Relaxed structures from a DFT study of these cases:
- MoOF4 adsorbed on a full inhibitor layer of aniline (bound by aniline + OH* → C6H6N* + H2O; 4.5 per nm²) on amorphous Al2O3 with 7.2 OH per nm²
- the reaction [C6H6N]* + MoOF4 → F* + [C6H6N]MoOF3 at a full inhibitor layer of aniline (bound by aniline + OH* → C6H6N* + H2O; 4.5 per nm²) on amorphous Al2O3 with 7.2 OH per nm²
- the reaction MoOF4 → MoOF3* + F* at a full inhibitor layer of aniline (bound by aniline + OH* → C6H6N* + H2O; 4.5 per nm²) on amorphous Al2O3 with 7.2 OH per nm²
- the reaction O-H* + MoOF4 → O-MoOF3* + HF at a full inhibitor layer of aniline (bound by aniline + OH* → C6H6N* + H2O; 4.5 per nm²) on amorphous Al2O3 with 7.2 OH per nm²
- MoOF4 adsorbed on a full inhibitor layer of aniline (bound by aniline + OH* → C6H6N* + H2O; 4.5 per nm²), less one molecule per cell, on amorphous Al2O3 with 7.2 OH per nm²
- the reaction [C6H6N]* + MoOF4 → F* + [C6H6N]MoOF3 at a full inhibitor layer of aniline (bound by aniline + OH* → C6H6N* + H2O; 4.5 per nm²), less one molecule per cell, on amorphous Al2O3 with 7.2 OH per nm²
- the reaction O-H* + MoOF4 → O-MoOF3* + HF at a full inhibitor layer of aniline (bound by aniline + OH* → C6H6N* + H2O; 4.5 per nm²), less one molecule per cell, on amorphous Al2O3 with 7.2 OH per nm²

They can include metastable forms and reference structures, such as a clean host or a free molecule. Learned potentials proposed many of the starting structures, and made any amorphous part.

A slab (Al36C24F4H34MoN4O58), relaxed in r2SCAN+rVV10 with the first 52 atoms held:
161
Lattice="10.3634 0 0 -0.0736 10.699 0 0 0 30" pbc="T T F"
H 0.559 4.656 6
H 9.607 0.713 6.199
H 5.632 10.403 6.731
O 0.467 5.129 6.829
O 9.748 10.666 6.761
H 9.216 6.821 7.071
O 5.081 10.394 7.52
H 5.85 3.325 7.611
H 1.074 0.032 7.696
O 8.667 6.339 7.703
O 9.895 2.857 7.856
O 7.309 9.059 7.923
O 7.394 1.112 8.008
O 5.21 2.731 8.013
O 2.407 3.369 8.13
Al 9.449 4.684 8.081
Al 1.776 5.05 8.104
O 2.843 6.349 8.106
Al 8.641 10.293 8.097
O 1.708 0.529 8.281
Al 1.059 2.227 8.485
Al 5.694 1.061 8.626
O 7.882 4.029 8.639
O 9.609 8.793 8.656
Al 8.473 2.212 8.85
Al 5.698 9.097 8.78
Al 8.071 7.672 8.858
O 3.776 9.044 9.201
Al 3.864 3.176 9.336
O 0.419 4.942 9.326
O 9.387 0.712 9.424
Al 3.141 7.388 9.432
O 4.031 1.361 9.509
O 6.329 7.542 9.528
Al 2.936 10.63 9.5
O 5.972 10.427 9.972
Al 6.879 4.149 10.114
O 0.801 2.328 10.245
O 5.134 4.168 10.174
Al 10.305 8.272 10.16
O 1.593 7.613 10.329
O 9.011 7.104 10.36
O 7.605 2.534 10.503
O 2.728 4.054 10.619
Al 0.226 0.58 10.739
O 4.096 6.629 10.674
Al 0.954 4.024 10.781
O 1.936 10.629 10.955
O 7.274 5.504 11.122
Al 5.875 6.843 11.183
O 9.971 9.604 11.252
Al 4.009 4.947 11.604
Al 5.893 10.097 11.639
Al 8.879 5.948 11.723
O 10.07 4.594 11.929
Al 8.014 1.805 12.087
Al 2.005 7.272 12.083
O 9.719 1.268 12.204
O 6.396 8.453 12.244
O 4.405 10.562 12.488
O 6.891 0.521 12.599
O 2.492 5.643 12.582
O 5.252 5.966 12.615
O 0.309 7.461 12.678
Al 2.575 10.402 12.669
O 4.43 3.604 12.806
Al 10.117 9.156 12.904
O 2.776 8.546 13.041
O 7.582 3.095 13.16
O 2.343 1.43 13.345
O 8.661 5.97 13.535
O 0.922 10.243 13.518
Al 0.426 1.247 13.687
Al 5.991 3.401 13.711
Al 9.744 4.408 13.796
Al 3.517 2.552 13.862
Al 7.129 8.532 13.938
Al 5.449 0.247 14.007
O 8.879 8.643 14.017
O 0.207 2.915 14.181
Al 2.31 5.396 14.325
Al 5.214 6.173 14.324
Al 9.989 7.047 14.438
O 5.116 1.925 14.466
O 0.616 5.537 14.567
O 3.556 6.59 14.838
O 6.06 4.713 14.872
O 6.547 7.173 14.874
Al 2.922 8.342 14.893
O 4.059 9.925 14.892
O 6.74 10.064 14.869
O 9.576 0.872 15.045
O 2.759 3.763 14.973
O 1.063 8.026 15.191
O 8.774 4.186 15.337
Al 7.653 5.574 15.361
H 2.031 3.431 15.562
Al 9.518 2.612 15.738
Al 8.169 0.139 15.764
H 7.045 2.28 15.755
H 4.168 9.863 15.866
O 8.974 6.803 16.003
H 1.018 7.877 16.146
H 8.594 7.631 16.331
N 7.673 1.877 16.45
H 5.064 2.21 16.85
N 3.104 8.611 16.788
H 1.557 0.441 16.901
N 0.511 2.888 17.002
F 7.142 5.262 17.124
H 2.416 9.304 17.067
H 5.034 6.882 17.177
H 0.349 3.837 17.331
N 8.663 9.945 17.295
H 9.669 9.96 17.443
H 6.037 9.956 17.535
C 7.036 2.108 17.7
C 3.071 7.555 17.704
C 5.641 2.242 17.767
C 4.164 6.683 17.79
C 1.512 0.851 17.909
F 7.149 7.547 18.04
C 0.983 2.144 18.077
F 9.422 4.848 18.419
C 1.971 7.315 18.542
H 1.1 7.965 18.498
C 7.991 9.924 18.47
C 6.568 9.958 18.481
H 5.003 4.95 18.709
C 4.153 5.617 18.67
H 8.864 2.119 18.837
Mo 8.009 6.042 18.767
C 7.784 2.187 18.879
H 2.362 9.852 18.862
C 2.005 0.136 18.998
C 5.008 2.399 18.986
H 3.927 2.483 19.019
C 0.979 2.67 19.385
C 1.975 6.255 19.443
H 0.584 3.666 19.535
C 3.064 5.398 19.511
F 9.314 7.192 19.466
H 4.793 9.91 19.65
C 5.876 9.9 19.664
C 8.676 9.863 19.714
H 9.76 9.871 19.715
C 7.141 2.361 20.096
O 7.144 5.5 20.068
H 1.11 6.107 20.078
C 5.755 2.453 20.16
H 3.069 4.566 20.204
C 1.978 0.667 20.282
C 1.46 1.945 20.462
C 6.567 9.813 20.876
C 7.967 9.8 20.889
H 7.733 2.423 21.001
H 2.364 0.096 21.118
H 5.26 2.584 21.115
H 1.433 2.388 21.452
H 8.498 9.744 21.831
H 6.018 9.757 21.807

A slab (Al36C24F4H34MoN4O58), relaxed in r2SCAN+rVV10 with the first 52 atoms held:
161
Lattice="10.3634 0 0 -0.0736 10.699 0 0 0 30" pbc="T T F"
H 0.559 4.656 6
H 9.607 0.713 6.199
H 5.632 10.403 6.731
O 0.467 5.129 6.829
O 9.748 10.666 6.761
H 9.216 6.821 7.071
O 5.081 10.394 7.52
H 5.85 3.325 7.611
H 1.074 0.032 7.696
O 8.667 6.339 7.703
O 9.895 2.857 7.856
O 7.309 9.059 7.923
O 7.394 1.112 8.008
O 5.21 2.731 8.013
O 2.407 3.369 8.13
Al 9.449 4.684 8.081
Al 1.776 5.05 8.104
O 2.843 6.349 8.106
Al 8.641 10.293 8.097
O 1.708 0.529 8.281
Al 1.059 2.227 8.485
Al 5.694 1.061 8.626
O 7.882 4.029 8.639
O 9.609 8.793 8.656
Al 8.473 2.212 8.85
Al 5.698 9.097 8.78
Al 8.071 7.672 8.858
O 3.776 9.044 9.201
Al 3.864 3.176 9.336
O 0.419 4.942 9.326
O 9.387 0.712 9.424
Al 3.141 7.388 9.432
O 4.031 1.361 9.509
O 6.329 7.542 9.528
Al 2.936 10.63 9.5
O 5.972 10.427 9.972
Al 6.879 4.149 10.114
O 0.801 2.328 10.245
O 5.134 4.168 10.174
Al 10.305 8.272 10.16
O 1.593 7.613 10.329
O 9.011 7.104 10.36
O 7.605 2.534 10.503
O 2.728 4.054 10.619
Al 0.226 0.58 10.739
O 4.096 6.629 10.674
Al 0.954 4.024 10.781
O 1.936 10.629 10.955
O 7.274 5.504 11.122
Al 5.875 6.843 11.183
O 9.971 9.604 11.252
Al 4.009 4.947 11.604
Al 5.879 10.097 11.637
Al 8.885 5.931 11.691
O 10.047 4.564 11.911
Al 7.996 1.802 12.08
Al 1.996 7.277 12.084
O 9.703 1.278 12.248
O 6.384 8.447 12.222
O 4.392 10.515 12.507
O 6.872 0.53 12.587
O 2.501 5.663 12.565
O 5.25 5.955 12.62
O 4.53 3.538 12.725
O 0.285 7.444 12.655
Al 2.543 10.412 12.699
Al 10.096 9.139 12.896
O 7.61 3.13 13.12
O 2.7 8.569 13.074
O 2.399 1.363 13.407
O 8.638 5.925 13.495
O 0.819 10.261 13.604
Al 6.021 3.374 13.714
Al 0.302 1.227 13.805
Al 3.546 2.572 13.83
Al 9.741 4.34 13.764
Al 7.105 8.536 13.911
Al 5.41 0.229 14.011
O 8.848 8.598 13.967
O 0.469 2.964 14.067
Al 2.31 5.363 14.315
Al 5.174 6.149 14.324
Al 9.988 7.025 14.415
O 5.149 1.914 14.497
H 1.357 3.267 14.451
O 0.587 5.511 14.484
O 2.756 3.771 14.793
O 3.537 6.592 14.841
O 6.531 7.153 14.82
O 6.702 10.045 14.837
O 6.089 4.712 14.901
Al 2.886 8.313 14.929
O 4.043 9.851 14.935
Al 7.695 5.606 15.078
O 9.353 1.176 15.167
O 8.717 4.092 15.235
O 1.024 8 15.197
Al 8.101 0.075 15.818
O 8.921 6.69 15.924
H 4.144 9.871 15.904
H 6.562 1.955 16.063
H 1.003 7.836 16.151
H 1.777 2.312 16.271
Al 8.883 2.719 16.316
H 8.634 7.515 16.352
H 3.926 1.21 16.691
N 7.294 1.624 16.698
N 2.988 8.454 16.846
H 5.062 6.77 16.915
N 8.742 9.521 16.955
H 9.754 9.581 17.017
C 1.886 1.646 17.118
F 0.606 4.653 17.158
H 2.369 9.165 17.226
C 3.107 1.045 17.379
H 5.19 3.105 17.362
H 6.163 9.061 17.452
F 8.405 4.018 17.653
C 4.406 6.701 17.773
C 3.291 7.555 17.85
N 10.024 2.277 17.873
C 0.846 1.508 18.03
C 6.74 1.772 18.022
C 5.627 2.585 18.21
C 8.2 9.06 18.159
C 6.816 8.898 18.307
C 3.305 0.303 18.537
H 9.317 1.89 18.506
Mo 10.201 4.242 18.804
H 5.663 5.293 18.764
C 4.762 5.89 18.835
H 4.201 10.568 18.751
H 8.162 0.49 19.015
C 2.529 7.507 19.035
C 7.319 1.159 19.131
F 9.677 5.981 19.115
H 1.647 8.132 19.11
C 1.025 0.739 19.18
H 10.091 8.903 19.157
C 9.017 8.804 19.267
C 2.253 0.142 19.431
C 5.062 2.72 19.469
C 6.275 8.572 19.542
H 4.16 3.308 19.579
O 1.255 3.993 19.642
H 5.202 8.478 19.644
H 0.218 0.659 19.902
C 4.017 5.882 20.011
F 9.075 3.54 20.106
C 2.89 6.694 20.097
H 2.325 10.268 20.339
C 6.778 1.334 20.398
C 8.471 8.453 20.491
C 5.638 2.103 20.572
C 7.093 8.352 20.644
H 4.314 5.262 20.847
H 2.284 6.69 20.996
H 7.247 0.841 21.24
H 9.13 8.255 21.329
H 5.196 2.217 21.554
H 6.66 8.088 21.6

A slab (Al36C18FH28N3O57), relaxed in r2SCAN+rVV10 with the first 52 atoms held:
143
Lattice="10.3634 0 0 -0.0736 10.699 0 0 0 30" pbc="T T F"
H 0.559 4.656 6
H 9.607 0.713 6.199
H 5.632 10.403 6.731
O 0.467 5.129 6.829
O 9.748 10.666 6.761
H 9.216 6.821 7.071
O 5.081 10.394 7.52
H 5.85 3.325 7.611
H 1.074 0.032 7.696
O 8.667 6.339 7.703
O 9.895 2.857 7.856
O 7.309 9.059 7.923
O 7.394 1.112 8.008
O 5.21 2.731 8.013
O 2.407 3.369 8.13
Al 9.449 4.684 8.081
Al 1.776 5.05 8.104
O 2.843 6.349 8.106
Al 8.641 10.293 8.097
O 1.708 0.529 8.281
Al 1.059 2.227 8.485
Al 5.694 1.061 8.626
O 7.882 4.029 8.639
O 9.609 8.793 8.656
Al 8.473 2.212 8.85
Al 5.698 9.097 8.78
Al 8.071 7.672 8.858
O 3.776 9.044 9.201
Al 3.864 3.176 9.336
O 0.419 4.942 9.326
O 9.387 0.712 9.424
Al 3.141 7.388 9.432
O 4.031 1.361 9.509
O 6.329 7.542 9.528
Al 2.936 10.63 9.5
O 5.972 10.427 9.972
Al 6.879 4.149 10.114
O 0.801 2.328 10.245
O 5.134 4.168 10.174
Al 10.305 8.272 10.16
O 1.593 7.613 10.329
O 9.011 7.104 10.36
O 7.605 2.534 10.503
O 2.728 4.054 10.619
Al 0.226 0.58 10.739
O 4.096 6.629 10.674
Al 0.954 4.024 10.781
O 1.936 10.629 10.955
O 7.274 5.504 11.122
Al 5.875 6.843 11.183
O 9.971 9.604 11.252
Al 4.009 4.947 11.604
Al 5.87 10.106 11.634
Al 8.897 5.93 11.7
O 10.052 4.534 11.945
Al 8.01 1.808 12.086
Al 1.998 7.275 12.089
O 9.737 1.32 12.224
O 6.367 8.451 12.204
O 4.379 10.541 12.5
O 6.866 0.548 12.574
O 2.495 5.66 12.573
O 5.237 5.964 12.626
O 0.27 7.407 12.638
O 4.505 3.548 12.741
Al 2.543 10.399 12.679
Al 10.101 9.109 12.893
O 2.715 8.557 13.084
O 7.625 3.115 13.171
O 2.327 1.401 13.366
O 8.611 5.904 13.504
O 0.863 10.225 13.543
Al 0.382 1.198 13.739
Al 6.003 3.373 13.731
Al 3.505 2.582 13.84
Al 9.68 4.342 13.806
Al 7.085 8.515 13.887
O 8.829 8.577 13.938
Al 5.413 0.239 14.002
O 0.323 2.908 14.339
Al 2.28 5.363 14.319
Al 5.131 6.166 14.336
Al 9.955 7.009 14.428
O 5.111 1.914 14.484
O 0.556 5.49 14.504
H 1.251 3.247 14.661
O 2.662 3.751 14.794
O 6.503 7.152 14.81
O 6.687 10.019 14.8
O 6.044 4.719 14.9
O 3.494 6.602 14.887
O 4.077 9.849 14.932
O 9.393 0.943 14.982
Al 2.83 8.352 14.975
Al 7.644 5.618 15.103
O 0.969 8.006 15.153
O 8.659 4.121 15.333
Al 8.047 10.689 15.762
Al 9.157 2.531 15.923
O 8.885 6.693 15.919
H 4.338 9.841 15.865
H 6.726 2.02 15.972
H 0.82 8.127 16.101
H 8.63 7.51 16.384
N 7.487 1.654 16.544
H 1.935 6.144 16.876
N 2.86 8.692 16.85
H 6.042 8.951 17.036
N 8.66 9.491 16.991
F 10.226 2.538 17.198
H 3.017 9.647 17.152
H 4.982 2.159 17.287
H 9.628 9.624 17.265
C 1.87 6.668 17.821
C 6.976 1.622 17.887
C 2.33 7.994 17.928
C 6.574 8.631 17.926
C 7.953 8.862 18.03
C 5.623 1.873 18.117
H 8.864 1.125 18.778
H 1.003 4.972 18.781
H 4.823 7.802 18.831
C 1.354 5.99 18.917
C 5.889 7.969 18.935
C 7.809 1.294 18.954
C 8.621 8.397 19.167
C 2.237 8.6 19.199
H 9.694 8.547 19.252
H 2.599 9.618 19.32
C 5.103 1.769 19.401
H 4.053 1.976 19.568
C 6.56 7.515 20.065
C 7.276 1.179 20.23
C 1.288 6.599 20.164
C 7.931 7.732 20.168
C 1.739 7.91 20.292
C 5.925 1.409 20.461
H 6.023 6.992 20.846
H 0.891 6.065 21.018
H 8.475 7.374 21.035
H 7.927 0.903 21.051
H 1.699 8.408 21.255
H 5.519 1.314 21.46
